Relaxed structures from a DFT study of TaHBr4 adsorbed on Al-terminated Al3Ta(110)

They can include metastable forms and reference structures, such as a clean host or a free molecule. Learned potentials proposed many of the starting structures, and made any amorphous part.

A slab (Al66Br4HTa19), relaxed in rev-vdW-DF2 with the first 48 atoms held:
90
Lattice="10.8783 0 0 -2.7196 12.8247 0 0 0 25" pbc="T T F"
Al 1.36 2.138 6
Al 4.079 2.138 6
Al 6.799 2.138 6
Al 9.518 2.138 6
Al -1.36 6.412 6
Al 1.36 6.412 6
Al 4.079 6.412 6
Al 6.799 6.412 6
Al -1.36 10.687 6
Al 1.36 10.687 6
Al 4.079 10.687 6
Al 6.799 10.687 6
Al 0 0 7.36
Ta 2.72 0 7.36
Al 5.439 0 7.36
Ta 8.159 0 7.36
Ta 0 4.275 7.36
Al 2.72 4.275 7.36
Ta 5.439 4.275 7.36
Al 8.159 4.275 7.36
Al 0 8.55 7.36
Ta 2.72 8.55 7.36
Al 5.439 8.55 7.36
Ta 8.159 8.55 7.36
Al 1.36 2.138 8.72
Al 4.079 2.138 8.72
Al 6.799 2.138 8.72
Al 9.518 2.138 8.72
Al -1.36 6.412 8.72
Al 1.36 6.412 8.72
Al 4.079 6.412 8.72
Al 6.799 6.412 8.72
Al -1.36 10.687 8.72
Al 1.36 10.687 8.72
Al 4.079 10.687 8.72
Al 6.799 10.687 8.72
Ta 0 0 10.079
Al 2.72 0 10.079
Ta 5.439 0 10.079
Al 8.159 0 10.079
Al 0 4.275 10.079
Ta 2.72 4.275 10.079
Al 5.439 4.275 10.079
Ta 8.159 4.275 10.079
Ta 0 8.55 10.079
Al 2.72 8.55 10.079
Ta 5.439 8.55 10.079
Al 8.159 8.55 10.079
Al 1.355 2.134 11.391
Al 4.079 2.142 11.431
Al 6.795 2.143 11.424
Al 9.513 2.136 11.388
Al -1.361 6.417 11.411
Al 1.366 6.412 11.413
Al 4.08 6.403 11.426
Al -1.36 10.682 11.417
Al 1.356 10.69 11.415
Al 4.079 10.692 11.416
Al 6.803 10.684 11.415
Al 6.788 6.41 11.454
Ta 2.708 0.018 12.78
Ta 8.161 0.017 12.792
Ta -0.002 4.268 12.761
Ta 5.419 4.255 12.815
Ta 2.721 8.535 12.768
Ta 8.162 8.53 12.797
Al 2.703 4.275 12.947
Al 8.159 4.276 12.917
Al 5.437 0.035 13.046
Al 0.004 8.547 13.023
Al 5.45 8.587 12.968
Al 8.158 12.804 12.985
Al 1.333 2.131 14.021
Al 9.537 2.137 14.011
Al 6.819 2.169 14.138
Al -1.347 6.408 14.054
Al 1.336 6.4 14.107
Al 4.093 6.555 14.134
Al -1.355 10.688 14.055
Al 1.365 10.688 14.056
Al 4.068 10.69 14.065
Al 6.796 10.694 14.07
Al 4.042 2.109 14.175
Al 6.788 6.415 14.186
Ta 5.259 4.564 15.665
H 6.739 5.647 15.727
Br 2.685 5.631 16.265
Br 7.347 2.972 16.442
Br 3.911 2.376 16.641
Br 5.538 5.5 18.039

A slab (Al66Br4HTa19), relaxed in rev-vdW-DF2 with the first 48 atoms held:
90
Lattice="10.8783 0 0 -2.7196 12.8247 0 0 0 25" pbc="T T F"
Al 1.36 2.138 6
Al 4.079 2.138 6
Al 6.799 2.138 6
Al 9.518 2.138 6
Al -1.36 6.412 6
Al 1.36 6.412 6
Al 4.079 6.412 6
Al 6.799 6.412 6
Al -1.36 10.687 6
Al 1.36 10.687 6
Al 4.079 10.687 6
Al 6.799 10.687 6
Al 0 0 7.36
Ta 2.72 0 7.36
Al 5.439 0 7.36
Ta 8.159 0 7.36
Ta 0 4.275 7.36
Al 2.72 4.275 7.36
Ta 5.439 4.275 7.36
Al 8.159 4.275 7.36
Al 0 8.55 7.36
Ta 2.72 8.55 7.36
Al 5.439 8.55 7.36
Ta 8.159 8.55 7.36
Al 1.36 2.138 8.72
Al 4.079 2.138 8.72
Al 6.799 2.138 8.72
Al 9.518 2.138 8.72
Al -1.36 6.412 8.72
Al 1.36 6.412 8.72
Al 4.079 6.412 8.72
Al 6.799 6.412 8.72
Al -1.36 10.687 8.72
Al 1.36 10.687 8.72
Al 4.079 10.687 8.72
Al 6.799 10.687 8.72
Ta 0 0 10.079
Al 2.72 0 10.079
Ta 5.439 0 10.079
Al 8.159 0 10.079
Al 0 4.275 10.079
Ta 2.72 4.275 10.079
Al 5.439 4.275 10.079
Ta 8.159 4.275 10.079
Ta 0 8.55 10.079
Al 2.72 8.55 10.079
Ta 5.439 8.55 10.079
Al 8.159 8.55 10.079
Al 1.355 2.134 11.392
Al 4.079 2.142 11.432
Al 6.794 2.144 11.423
Al 9.513 2.136 11.387
Al -1.361 6.417 11.41
Al 1.366 6.412 11.412
Al 4.08 6.403 11.425
Al -1.36 10.682 11.417
Al 1.356 10.69 11.415
Al 4.078 10.692 11.416
Al 6.803 10.685 11.415
Al 6.788 6.409 11.454
Ta 2.709 0.018 12.78
Ta 8.162 0.017 12.792
Ta -0.002 4.269 12.761
Ta 5.418 4.255 12.816
Ta 2.722 8.535 12.768
Ta 8.163 8.531 12.797
Al 2.703 4.275 12.945
Al 8.159 4.277 12.918
Al 5.437 0.034 13.045
Al 0.005 8.548 13.022
Al 5.449 8.588 12.968
Al 8.158 12.804 12.985
Al 1.333 2.131 14.021
Al 9.537 2.138 14.01
Al 6.819 2.167 14.135
Al -1.344 6.409 14.053
Al 1.338 6.401 14.104
Al 4.096 6.55 14.133
Al -1.355 10.688 14.055
Al 1.365 10.688 14.056
Al 4.068 10.691 14.065
Al 6.797 10.695 14.07
Al 4.043 2.11 14.177
Al 6.791 6.42 14.186
Ta 5.279 4.562 15.665
H 6.765 5.637 15.72
Br 2.709 5.646 16.264
Br 7.355 2.963 16.443
Br 3.918 2.382 16.642
Br 5.556 5.505 18.036

A slab (Al66Br4HTa19), relaxed in rev-vdW-DF2 with the first 48 atoms held:
90
Lattice="10.8783 0 0 -2.7196 12.8247 0 0 0 25" pbc="T T F"
Al 1.36 2.138 6
Al 4.079 2.138 6
Al 6.799 2.138 6
Al 9.518 2.138 6
Al -1.36 6.412 6
Al 1.36 6.412 6
Al 4.079 6.412 6
Al 6.799 6.412 6
Al -1.36 10.687 6
Al 1.36 10.687 6
Al 4.079 10.687 6
Al 6.799 10.687 6
Al 0 0 7.36
Ta 2.72 0 7.36
Al 5.439 0 7.36
Ta 8.159 0 7.36
Ta 0 4.275 7.36
Al 2.72 4.275 7.36
Ta 5.439 4.275 7.36
Al 8.159 4.275 7.36
Al 0 8.55 7.36
Ta 2.72 8.55 7.36
Al 5.439 8.55 7.36
Ta 8.159 8.55 7.36
Al 1.36 2.138 8.72
Al 4.079 2.138 8.72
Al 6.799 2.138 8.72
Al 9.518 2.138 8.72
Al -1.36 6.412 8.72
Al 1.36 6.412 8.72
Al 4.079 6.412 8.72
Al 6.799 6.412 8.72
Al -1.36 10.687 8.72
Al 1.36 10.687 8.72
Al 4.079 10.687 8.72
Al 6.799 10.687 8.72
Ta 0 0 10.079
Al 2.72 0 10.079
Ta 5.439 0 10.079
Al 8.159 0 10.079
Al 0 4.275 10.079
Ta 2.72 4.275 10.079
Al 5.439 4.275 10.079
Ta 8.159 4.275 10.079
Ta 0 8.55 10.079
Al 2.72 8.55 10.079
Ta 5.439 8.55 10.079
Al 8.159 8.55 10.079
Al 1.359 2.14 11.413
Al 4.075 2.137 11.415
Al 6.792 2.133 11.413
Al 9.515 2.139 11.414
Al 1.364 6.403 11.441
Al 4.084 6.418 11.405
Al 6.797 6.42 11.405
Al 9.517 6.405 11.42
Al -1.363 10.696 11.422
Al 1.363 10.695 11.439
Al 4.083 10.682 11.405
Al 6.796 10.68 11.405
Ta 2.718 0.012 12.768
Ta 8.143 0.003 12.784
Ta -0.004 4.264 12.767
Ta 5.428 4.271 12.786
Al 0.04 8.548 12.825
Ta 8.185 8.55 12.837
Ta 2.739 8.551 12.774
Al 10.863 0.015 12.982
Al 2.708 4.285 13.024
Al 8.145 4.259 12.982
Al 5.456 8.55 13.03
Al 2.709 12.815 13.022
Al 4.078 6.431 14.032
Al 4.081 10.672 14.031
Al 1.353 2.139 14.052
Al 4.065 2.128 14.055
Al 6.789 2.14 14.056
Al 9.516 2.142 14.058
Al 9.528 6.283 14.115
Al 6.773 6.394 14.053
Al 6.775 10.704 14.054
Al -1.353 10.816 14.117
Al 1.322 6.397 14.186
Al 1.321 10.701 14.184
H 8.719 8.545 14.689
Ta -0.428 8.549 15.448
Br 8.802 6.706 16.585
Br 1.356 6.829 16.647
Br 1.352 10.278 16.643
Br -2.081 10.38 16.59

A slab (Al66Br4HTa19), relaxed in rev-vdW-DF2 with the first 48 atoms held:
90
Lattice="10.8783 0 0 -2.7196 12.8247 0 0 0 25" pbc="T T F"
Al 1.36 2.138 6
Al 4.079 2.138 6
Al 6.799 2.138 6
Al 9.518 2.138 6
Al -1.36 6.412 6
Al 1.36 6.412 6
Al 4.079 6.412 6
Al 6.799 6.412 6
Al -1.36 10.687 6
Al 1.36 10.687 6
Al 4.079 10.687 6
Al 6.799 10.687 6
Al 0 0 7.36
Ta 2.72 0 7.36
Al 5.439 0 7.36
Ta 8.159 0 7.36
Ta 0 4.275 7.36
Al 2.72 4.275 7.36
Ta 5.439 4.275 7.36
Al 8.159 4.275 7.36
Al 0 8.55 7.36
Ta 2.72 8.55 7.36
Al 5.439 8.55 7.36
Ta 8.159 8.55 7.36
Al 1.36 2.138 8.72
Al 4.079 2.138 8.72
Al 6.799 2.138 8.72
Al 9.518 2.138 8.72
Al -1.36 6.412 8.72
Al 1.36 6.412 8.72
Al 4.079 6.412 8.72
Al 6.799 6.412 8.72
Al -1.36 10.687 8.72
Al 1.36 10.687 8.72
Al 4.079 10.687 8.72
Al 6.799 10.687 8.72
Ta 0 0 10.079
Al 2.72 0 10.079
Ta 5.439 0 10.079
Al 8.159 0 10.079
Al 0 4.275 10.079
Ta 2.72 4.275 10.079
Al 5.439 4.275 10.079
Ta 8.159 4.275 10.079
Ta 0 8.55 10.079
Al 2.72 8.55 10.079
Ta 5.439 8.55 10.079
Al 8.159 8.55 10.079
Al 1.355 2.143 11.394
Al 4.073 2.147 11.395
Al 6.794 2.139 11.413
Al 9.518 2.133 11.427
Al -1.357 6.412 11.417
Al 1.357 6.412 11.412
Al 4.076 6.414 11.413
Al 6.802 6.41 11.416
Al -1.359 10.682 11.406
Al 1.358 10.682 11.419
Al 4.078 10.693 11.385
Al 6.8 10.683 11.423
Ta 2.719 0.003 12.76
Ta 0.001 4.26 12.784
Ta 5.428 4.273 12.765
Ta 2.715 8.566 12.775
Ta 8.169 8.556 12.779
Ta 5.4 12.819 12.937
Al 0.011 0.001 12.968
Al 5.391 0.025 12.977
Al 2.714 4.302 12.993
Al 8.163 4.264 13.029
Al 0.003 8.547 13.012
Al 5.456 8.537 12.991
Al 1.384 2.145 14.012
Al 4.04 2.162 14.022
Al 4.037 10.589 13.998
Al -1.324 10.69 14.033
Al 9.567 2.133 14.138
Al 6.741 2.24 14.117
Al 1.357 6.416 14.053
Al 4.076 6.418 14.055
Al 6.799 6.405 14.061
Al 9.517 6.412 14.059
Al 6.879 10.639 14.145
Al 1.341 10.705 14.107
H 4.492 10.918 15.613
Ta 5.02 12.649 15.667
Br 9.898 1.243 16.508
Br 2.532 12.114 16.511
Br 6.756 2.194 16.603
Br 6.686 10.788 16.702

A slab (Al66Br4HTa19), relaxed in rev-vdW-DF2 with the first 48 atoms held:
90
Lattice="10.8783 0 0 -2.7196 12.8247 0 0 0 25" pbc="T T F"
Al 1.36 2.138 6
Al 4.079 2.138 6
Al 6.799 2.138 6
Al 9.518 2.138 6
Al -1.36 6.412 6
Al 1.36 6.412 6
Al 4.079 6.412 6
Al 6.799 6.412 6
Al -1.36 10.687 6
Al 1.36 10.687 6
Al 4.079 10.687 6
Al 6.799 10.687 6
Al 0 0 7.36
Ta 2.72 0 7.36
Al 5.439 0 7.36
Ta 8.159 0 7.36
Ta 0 4.275 7.36
Al 2.72 4.275 7.36
Ta 5.439 4.275 7.36
Al 8.159 4.275 7.36
Al 0 8.55 7.36
Ta 2.72 8.55 7.36
Al 5.439 8.55 7.36
Ta 8.159 8.55 7.36
Al 1.36 2.138 8.72
Al 4.079 2.138 8.72
Al 6.799 2.138 8.72
Al 9.518 2.138 8.72
Al -1.36 6.412 8.72
Al 1.36 6.412 8.72
Al 4.079 6.412 8.72
Al 6.799 6.412 8.72
Al -1.36 10.687 8.72
Al 1.36 10.687 8.72
Al 4.079 10.687 8.72
Al 6.799 10.687 8.72
Ta 0 0 10.079
Al 2.72 0 10.079
Ta 5.439 0 10.079
Al 8.159 0 10.079
Al 0 4.275 10.079
Ta 2.72 4.275 10.079
Al 5.439 4.275 10.079
Ta 8.159 4.275 10.079
Ta 0 8.55 10.079
Al 2.72 8.55 10.079
Ta 5.439 8.55 10.079
Al 8.159 8.55 10.079
Al 1.36 2.141 11.38
Al 4.075 2.144 11.446
Al 6.791 2.141 11.414
Al 1.368 6.415 11.415
Al 4.089 6.421 11.418
Al 6.801 6.409 11.411
Al 9.519 6.405 11.408
Al -1.36 10.68 11.377
Al 1.354 10.682 11.446
Al 4.069 10.687 11.416
Al 9.51 2.132 11.454
Al 6.787 10.69 11.459
Ta 8.101 0.001 12.742
Ta 2.672 0.008 12.829
Ta 0.003 4.279 12.76
Ta 5.451 4.277 12.793
Ta 8.157 8.534 12.751
Ta 2.732 8.554 12.801
Al 8.069 12.814 12.93
Al 5.414 0.001 12.998
Al 2.739 4.294 12.966
Al 8.173 4.253 13.037
Al 0.021 8.531 12.965
Al 5.455 8.57 13.042
Al 6.808 2.111 14.042
Al 1.309 2.3 14.023
Al -1.36 6.414 14.043
Al 6.804 6.415 14.045
Al -1.416 10.505 14.01
Al 4.084 10.719 14.043
Al 1.359 6.406 14.059
Al 4.083 6.411 14.062
Al 9.525 2.097 14.234
Al 4.104 2.191 14.194
Al 1.367 10.659 14.197
Al 6.822 10.734 14.261
H 3.083 0.046 14.616
Ta -1.398 12.786 15.3
Br 3.23 1.927 16.537
Br 10.29 1.654 16.586
Br 0.519 11.055 16.57
Br 7.57 11.079 16.625
